Relaxed structures: Rb5AuO2Po

One point defect at a time was put into Rb5AuO2Po: O vacancy; Rb-on-Au antisite. The perfect cell has 36 atoms. In each cell the atoms and the lattice relaxed.

Rb5AuO2Po (P4/mmm), relaxed in HSE06:
{"group": "P4/mmm", "cell": {"a": 5.727, "c": 9.588}, "sites": [["Au", "1b", 0, 0, 0.5], ["O", "2g", 0, 0, 0.2916], ["Po", "1c", 0.5, 0.5, 0], ["Rb", "1a", 0, 0, 0], ["Rb", "4i", 0, 0.5, 0.267]]}

Rb5AuO2Po (P4/mmm), relaxed in PBEsol:
{"group": "P4/mmm", "cell": {"a": 5.66, "c": 9.447}, "sites": [["Au", "1b", 0, 0, 0.5], ["O", "2g", 0, 0, 0.2888], ["Po", "1c", 0.5, 0.5, 0], ["Rb", "1a", 0, 0, 0], ["Rb", "4i", 0, 0.5, 0.2677]]}

Rb5AuO2Po (P4/mmm), relaxed in r2SCAN+D3(BJ):
{"group": "P4/mmm", "cell": {"a": 5.664, "c": 9.488}, "sites": [["Au", "1b", 0, 0, 0.5], ["O", "2g", 0, 0, 0.289], ["Po", "1c", 0.5, 0.5, 0], ["Rb", "1a", 0, 0, 0], ["Rb", "4i", 0, 0.5, 0.2685]]}

A neutral Rb-on-Au antisite in Rb5AuO2Po (P4/mmm), 36-atom cell, relaxed in HSE06:
{"group": "I4/mmm", "cell": {"a": 11.354, "c": 20.22}, "sites": [["Au", "2b", 0, 0, 0.5], ["Au", "4c", 0, 0.5, 0], ["O", "4e", 0, 0, 0.125], ["O", "4e", 0, 0, 0.4011], ["O", "8g", 0, 0.5, 0.0997], ["Po", "8f", 0.25, 0.25, 0.25], ["Rb", "2a", 0, 0, 0], ["Rb", "4d", 0, 0.5, 0.25], ["Rb", "4e", 0, 0, 0.2592], ["Rb", "16n", 0, 0.2475, 0.131], ["Rb", "16n", 0, 0.2513, 0.3864]]}

A neutral Rb-on-Au antisite in Rb5AuO2Po (P4/mmm), 36-atom cell, relaxed in PBEsol:
{"group": "I4/mmm", "cell": {"a": 11.23, "c": 19.912}, "sites": [["Au", "2b", 0, 0, 0.5], ["Au", "4c", 0, 0.5, 0], ["O", "4e", 0, 0, 0.126], ["O", "4e", 0, 0, 0.3998], ["O", "8g", 0, 0.5, 0.1011], ["Po", "8f", 0.25, 0.25, 0.25], ["Rb", "2a", 0, 0, 0], ["Rb", "4d", 0, 0.5, 0.25], ["Rb", "4e", 0, 0, 0.2598], ["Rb", "16n", 0, 0.248, 0.1309], ["Rb", "16n", 0, 0.251, 0.3863]]}

A neutral Rb-on-Au antisite in Rb5AuO2Po (P4/mmm), 36-atom cell, relaxed in r2SCAN:
{"group": "I4/mmm", "cell": {"a": 11.331, "c": 20.109}, "sites": [["Au", "2b", 0, 0, 0.5], ["Au", "4c", 0, 0.5, 0], ["O", "4e", 0, 0, 0.1257], ["O", "4e", 0, 0, 0.4002], ["O", "8g", 0, 0.5, 0.1006], ["Po", "8f", 0.25, 0.25, 0.25], ["Rb", "2a", 0, 0, 0], ["Rb", "4d", 0, 0.5, 0.25], ["Rb", "4e", 0, 0, 0.2597], ["Rb", "16n", 0, 0.248, 0.1301], ["Rb", "16n", 0, 0.251, 0.3866]]}

A neutral Rb-on-Au antisite in Rb5AuO2Po (P4/mmm), 36-atom cell, relaxed in r2SCAN+D3(BJ):
{"group": "I4/mmm", "cell": {"a": 11.248, "c": 19.958}, "sites": [["Au", "2b", 0, 0, 0.5], ["Au", "4c", 0, 0.5, 0], ["O", "4e", 0, 0, 0.1259], ["O", "4e", 0, 0, 0.3997], ["O", "8g", 0, 0.5, 0.1013], ["Po", "8f", 0.25, 0.25, 0.25], ["Rb", "2a", 0, 0, 0], ["Rb", "4d", 0, 0.5, 0.25], ["Rb", "4e", 0, 0, 0.2597], ["Rb", "16n", 0, 0.2482, 0.1298], ["Rb", "16n", 0, 0.2508, 0.3865]]}
